Relaxed structures: Al0.0625Ga0.9375As0.4375Sb0.5625/In0.4375Al0.5625As on InP(001)

Each layer is strained to the substrate's lattice, and an alloy is one quasirandom cell.

A superlattice of the two layers (Al16As35Ga22In10Sb13), relaxed in r2SCAN:
96
Lattice="8.3226 0 0 0 8.3226 0 0 0 35.196" pbc="T T T"
Ga 4.17 4.214 0.726
Ga 8.313 4.176 0.702
Ga 0.078 8.31 0.769
Ga 4.094 8.279 0.774
As 2.092 8.303 2.227
Sb 2.081 4.174 2.276
Sb 6.239 4.198 2.31
Sb 6.24 8.29 2.268
Al 2.171 1.95 3.711
Ga 6.152 2.056 3.802
Ga 2.08 6.35 3.772
Ga 6.249 6.273 3.9
Sb 0.012 2.04 5.249
As 4.138 2.024 5.209
As 0.027 6.31 5.225
As 4.139 6.288 5.209
Ga 4.143 4.162 6.505
Ga 0.017 4.288 6.608
Ga 4.158 8.309 6.68
Ga 0 8.223 6.786
Sb 2.111 4.191 8.129
Sb 6.213 4.194 8.121
As 2.108 8.281 8.119
As 6.211 8.279 8.117
Ga 2.079 1.971 9.526
Ga 6.246 1.959 9.546
Ga 2.174 6.341 9.639
Ga 6.141 6.355 9.656
Sb 0.019 2.017 11.134
Sb 4.148 2.035 11.101
As 4.144 6.315 11.098
Sb 0.011 6.299 11.151
Ga 4.158 4.286 12.479
Ga 0.003 4.155 12.648
Ga 4.086 8.222 12.648
Ga 0.113 0 12.812
Sb 2.149 4.181 14.143
Sb 6.175 4.191 14.143
As 2.162 8.279 14.203
Sb 6.196 8.297 14.193
Al 2.259 1.977 15.619
Ga 6.059 2.087 15.698
Ga 2.13 6.306 15.714
Ga 6.208 6.238 15.778
Sb 0.009 2.071 16.99
As 0.01 6.26 17.029
As 4.131 2.058 17.241
As 4.164 6.258 17.202
Al 4.154 4.182 18.585
Al 4.174 8.296 18.642
In 0 4.244 18.67
In 8.293 8.248 18.703
As 6.107 4.17 20.106
As 2.209 4.263 20.072
As 2.189 8.22 20.104
As 6.118 8.313 20.18
Al 6.186 2.105 21.507
Al 2.144 6.225 21.532
Al 6.175 6.217 21.514
In 2.131 2.094 21.551
As 8.314 6.14 22.799
As 8.201 2.18 22.918
As 4.166 6.238 22.967
As 4.285 2.082 23.064
Al 8.283 4.197 24.335
In 8.279 8.286 24.345
Al 4.19 4.189 24.363
Al 4.195 8.294 24.363
As 2.082 4.163 25.649
As 2.185 0.004 25.744
As 6.229 4.274 25.764
As 6.126 8.218 25.861
In 2.147 2.111 27.291
In 6.187 2.108 27.283
In 2.144 6.218 27.288
Al 6.193 6.222 27.282
As 8.217 6.236 28.642
As 0.001 2.089 28.759
As 4.287 6.219 28.858
As 4.173 2.1 28.979
Al 4.208 4.195 30.308
In 8.27 4.2 30.274
Al 4.2 8.287 30.266
In 8.283 8.287 30.253
As 2.168 4.282 31.671
As 2.176 8.208 31.659
As 6.145 0.002 31.797
As 6.149 4.162 31.848
In 2.118 2.084 33.104
Al 2.099 6.245 33.126
Al 6.208 2.06 33.192
Al 6.223 6.266 33.176
As 0.019 6.261 34.506
As 4.141 6.26 34.526
As 8.259 2.063 34.577
As 4.231 2.071 34.654
